Relaxed structures: Pm-3m YPd3(100) on Fd-3m ZnGa2O4(100)

2 cells of YPd3(100) on 1 of ZnGa2O4(100), with [01-1] along [011]; the film is strained by +1.9% and +1.9% in the plane and −2.0% along its normal. The learned potential PET-MAD placed the film on the substrate, for up to three pairs of terminations. DFT then relaxed up to 6 Å on each side of the interface, with the rest of the substrate held and the rest of the film rigid, and the same atoms of each slab alone.

The interface (18 Ga, 36 O, 18 Pd, 6 Y and 9 Zn atoms), relaxed in r2SCAN+rVV10:
87
Lattice="5.8848 0 0 0 5.8848 0 0 0 44.8" pbc="T T F"
O 1.43 2.676 7.011
O 4.224 3.878 7.031
Ga 5.842 3.439 7.374
Zn 2.922 2.997 8.067
O 0.058 4.543 9.12
O 5.827 1.24 9.169
O 2.95 1.308 9.293
Ga 4.431 5.833 9.317
Ga 1.42 0.058 9.371
O 2.896 4.616 9.375
Zn 0.006 2.873 10.298
O 1.605 0.027 11.305
Ga 2.963 1.48 11.33
Ga 2.927 4.418 11.348
O 4.273 5.873 11.276
O 1.61 2.937 11.427
O 4.279 2.945 11.424
Zn 5.872 0.001 12.413
O 2.942 1.605 13.324
O 2.942 4.279 13.324
Ga 1.471 2.942 13.419
Ga 4.414 2.942 13.419
O 0 1.605 13.514
O 0 4.279 13.514
Zn 2.942 0 14.46
O 1.337 2.942 15.405
O 4.548 2.942 15.405
Ga 0 1.471 15.5
Ga 0 4.414 15.5
O 1.337 0 15.595
O 4.548 0 15.595
Zn 2.942 2.942 16.54
O 0 1.337 17.486
O 0 4.548 17.486
Ga 1.471 0 17.581
Ga 4.414 0 17.581
O 2.942 1.337 17.676
O 2.942 4.548 17.676
Zn 0 2.942 18.621
O 1.605 0 19.566
O 4.279 0 19.566
Ga 2.942 1.471 19.661
Ga 2.942 4.414 19.661
O 1.605 2.942 19.756
O 4.279 2.942 19.756
Zn 0.003 0.001 20.684
O 2.942 1.604 21.664
Ga 4.408 2.943 21.72
O 2.943 4.282 21.664
O 0.003 1.612 21.815
Ga 1.479 2.943 21.75
O 0.003 4.274 21.815
Zn 3.002 0.001 22.851
O 4.561 2.943 23.726
Ga 5.845 1.437 23.76
O 1.278 2.943 23.775
Ga 5.845 4.449 23.76
O 1.328 0.001 23.953
O 4.615 0.001 23.953
Zn 2.997 2.945 24.863
Ga 1.468 0.003 25.91
O 2.754 1.47 26.135
O 2.754 4.419 26.135
Y 4.125 0.004 27.358
Y 1.549 2.946 27.562
Pd 4.536 2.947 27.688
Pd 1.123 0.004 28.242
Pd 2.846 1.523 29.66
Pd 2.846 4.37 29.66
Pd 5.609 1.575 29.75
Pd 5.609 4.319 29.751
Pd 1.273 0.005 31.583
Y 4.22 0.005 31.706
Y 1.283 2.947 31.694
Pd 4.195 2.947 31.753
Pd 2.75 1.476 33.656
Pd 5.692 1.476 33.657
Pd 2.75 4.418 33.657
Pd 5.693 4.419 33.656
Pd 1.279 0.006 35.644
Pd 4.221 2.948 35.644
Y 4.223 0.005 35.686
Y 1.281 2.948 35.686
Pd 2.752 1.478 37.575
Pd 5.692 1.478 37.575
Pd 2.75 4.42 37.575
Pd 5.694 4.42 37.575

The strained slab of Pm-3m YPd3(100) alone (18 Pd and 6 Y atoms), relaxed in r2SCAN+rVV10:
24
Lattice="5.8848 0 0 0 5.8848 0 0 0 23.04" pbc="T T F"
Y 4.18 0.009 6.624
Y 1.238 2.951 6.624
Pd 1.237 0.008 6.783
Pd 4.179 2.951 6.783
Pd 2.708 1.48 8.589
Pd 5.651 1.48 8.589
Pd 2.708 4.423 8.589
Pd 5.651 4.422 8.589
Pd 1.237 0.009 10.598
Y 4.18 0.009 10.616
Y 1.237 2.951 10.616
Pd 4.179 2.951 10.598
Pd 2.708 1.48 12.572
Pd 5.65 1.479 12.572
Pd 2.708 4.422 12.572
Pd 5.651 4.422 12.572
Pd 1.237 0.009 14.56
Y 4.181 0.009 14.601
Y 1.239 2.951 14.601
Pd 4.18 2.952 14.56
Pd 2.71 1.482 16.491
Pd 5.651 1.481 16.491
Pd 2.708 4.424 16.491
Pd 5.652 4.424 16.491

The interface (18 Ga, 36 O, 18 Pd, 6 Y and 9 Zn atoms), relaxed in r2SCAN+rVV10:
87
Lattice="5.8848 0 0 0 5.8848 0 0 0 44.8" pbc="T T F"
O 1.332 3.342 7.229
O 4.409 5.254 7.617
Ga 5.814 4.226 7.7
Zn 2.412 2.984 8.696
Ga 4.343 5.882 9.418
O 5.83 1.241 9.546
O 2.846 1.336 9.634
O 0.041 4.487 9.633
O 2.821 4.586 9.772
Ga 1.335 0.024 9.862
Zn 5.871 2.815 10.699
O 4.246 0.009 11.578
O 1.597 0.03 11.74
Ga 2.969 1.47 11.73
Ga 2.954 4.426 11.73
O 1.618 2.926 11.814
O 4.271 2.94 11.814
Zn 5.804 0 12.775
O 2.942 1.605 13.709
O 2.942 4.279 13.709
Ga 1.471 2.942 13.804
Ga 4.414 2.942 13.804
O 0 1.605 13.899
O 0 4.279 13.899
Zn 2.942 0 14.844
O 1.337 2.942 15.79
O 4.548 2.942 15.79
Ga 0 1.471 15.885
Ga 0 4.414 15.885
O 1.337 0 15.98
O 4.548 0 15.98
Zn 2.942 2.942 16.925
O 0 1.337 17.87
O 0 4.548 17.87
Ga 1.471 0 17.965
Ga 4.414 0 17.965
O 2.942 1.337 18.06
O 2.942 4.548 18.06
Zn 0 2.942 19.006
O 1.605 0 19.951
O 4.279 0 19.951
Ga 2.942 1.471 20.046
Ga 2.942 4.414 20.046
O 1.605 2.942 20.141
O 4.279 2.942 20.141
Zn 0.005 5.834 21.066
O 2.948 1.604 22.025
O 2.948 4.289 22.047
O 0.001 1.592 22.138
Ga 4.415 2.948 22.099
Ga 1.478 2.954 22.135
O 5.882 4.264 22.244
Zn 3.034 0.024 23.202
Ga 5.882 1.376 24.036
O 1.302 2.849 24.11
O 4.551 2.867 24.069
Ga 5.818 4.348 24.285
O 1.332 5.86 24.274
O 4.619 0.01 24.395
Zn 3.029 3.097 25.249
Ga 1.898 5.43 26.053
O 0.057 4.263 26.206
O 2.889 1.476 26.415
Y 4.512 5.743 27.244
Y 1.346 2.818 27.609
Pd 4.309 2.812 27.782
Pd 1.387 5.841 28.337
Pd 5.693 1.469 29.74
Pd 2.946 4.268 29.706
Pd 5.687 4.265 29.705
Pd 2.962 1.464 29.772
Pd 1.377 5.806 31.617
Y 1.386 2.872 31.706
Y 4.325 5.803 31.736
Pd 4.33 2.878 31.777
Pd 2.857 1.397 33.677
Pd 5.799 1.397 33.678
Pd 2.856 4.339 33.678
Pd 5.799 4.34 33.677
Y 1.387 2.869 35.707
Pd 4.328 2.87 35.665
Pd 1.386 5.812 35.665
Y 4.33 5.811 35.707
Pd 2.858 1.399 37.596
Pd 5.799 1.399 37.596
Pd 2.857 4.341 37.596
Pd 5.801 4.342 37.596

The interface (18 Ga, 36 O, 18 Pd, 6 Y and 9 Zn atoms), relaxed in r2SCAN+rVV10:
87
Lattice="5.8848 0 0 0 5.8848 0 0 0 44.8" pbc="T T F"
O 1.43 2.676 7.097
O 4.224 3.878 7.116
Ga 5.842 3.439 7.46
Zn 2.922 2.997 8.153
O 0.058 4.543 9.206
O 5.827 1.24 9.255
O 2.95 1.308 9.379
Ga 4.431 5.833 9.403
Ga 1.42 0.058 9.457
O 2.896 4.616 9.461
Zn 0.006 2.873 10.384
O 1.605 0.027 11.391
Ga 2.963 1.48 11.416
Ga 2.927 4.418 11.434
O 4.273 5.873 11.362
O 1.61 2.937 11.513
O 4.279 2.945 11.51
Zn 5.872 0.001 12.498
O 2.942 1.605 13.41
O 2.942 4.279 13.41
Ga 1.471 2.942 13.505
Ga 4.414 2.942 13.505
O 0 1.605 13.6
O 0 4.279 13.6
Zn 2.942 0 14.546
O 1.337 2.942 15.491
O 4.548 2.942 15.491
Ga 0 1.471 15.586
Ga 0 4.414 15.586
O 1.337 0 15.681
O 4.548 0 15.681
Zn 2.942 2.942 16.626
O 0 1.337 17.572
O 0 4.548 17.572
Ga 1.471 0 17.667
Ga 4.414 0 17.667
O 2.942 1.337 17.762
O 2.942 4.548 17.762
Zn 0 2.942 18.707
O 1.605 0 19.652
O 4.279 0 19.652
Ga 2.942 1.471 19.747
Ga 2.942 4.414 19.747
O 1.605 2.942 19.842
O 4.279 2.942 19.842
Zn 0 0.004 20.766
O 2.947 1.604 21.752
Ga 1.487 2.93 21.824
Ga 4.416 2.956 21.812
O 2.942 4.282 21.75
O 0.014 1.615 21.884
O 0.04 4.264 21.859
Zn 2.973 0.008 22.947
Ga 5.812 1.427 23.826
O 4.586 2.97 23.805
Ga 0.009 4.448 23.797
O 1.269 2.935 23.851
O 4.666 5.837 23.865
O 1.322 0.017 24.139
Zn 2.945 2.957 24.956
O 3.37 1.299 25.735
Ga 1.994 0.163 26.016
O 2.647 4.337 26.234
Pd 0.918 4.276 27.608
Pd 0.915 1.497 27.729
Pd 4.074 1.557 27.728
Pd 4.191 4.335 27.689
Pd 2.538 0.003 29.629
Y 2.558 2.955 29.633
Y 5.476 5.871 29.672
Pd 5.475 2.939 29.752
Pd 1.089 1.456 31.651
Pd 3.999 1.46 31.659
Pd 1.084 4.417 31.655
Pd 3.995 4.42 31.671
Y 2.542 2.939 33.634
Pd 5.487 2.94 33.643
Pd 2.545 5.883 33.643
Y 5.484 5.881 33.634
Pd 1.074 1.467 35.666
Pd 4.017 1.469 35.666
Pd 1.074 4.412 35.666
Pd 4.016 4.41 35.666
Pd 5.488 2.94 37.462
Pd 2.546 5.883 37.462
Y 5.491 0.002 37.697
Y 2.548 2.944 37.697

The strained slab of Pm-3m YPd3(100) alone (18 Pd and 6 Y atoms), relaxed in r2SCAN+rVV10:
24
Lattice="5.8848 0 0 0 5.8848 0 0 0 23.04" pbc="T T F"
Pd 1.098 1.462 6.551
Pd 4.041 1.463 6.551
Pd 1.099 4.405 6.551
Pd 4.041 4.405 6.551
Y 2.57 2.933 8.446
Y 5.512 5.875 8.446
Pd 5.512 2.933 8.494
Pd 2.57 5.876 8.494
Pd 1.098 1.461 10.468
Pd 4.041 1.462 10.468
Pd 1.099 4.405 10.468
Pd 4.041 4.404 10.468
Y 2.568 2.932 12.428
Pd 5.514 2.933 12.436
Pd 2.571 5.876 12.436
Y 5.511 5.874 12.428
Pd 1.101 1.46 14.46
Pd 4.043 1.462 14.459
Pd 1.101 4.405 14.459
Pd 4.043 4.403 14.46
Pd 5.515 2.933 16.256
Pd 2.573 5.876 16.256
Y 2.575 2.937 16.49
Y 5.517 5.88 16.49
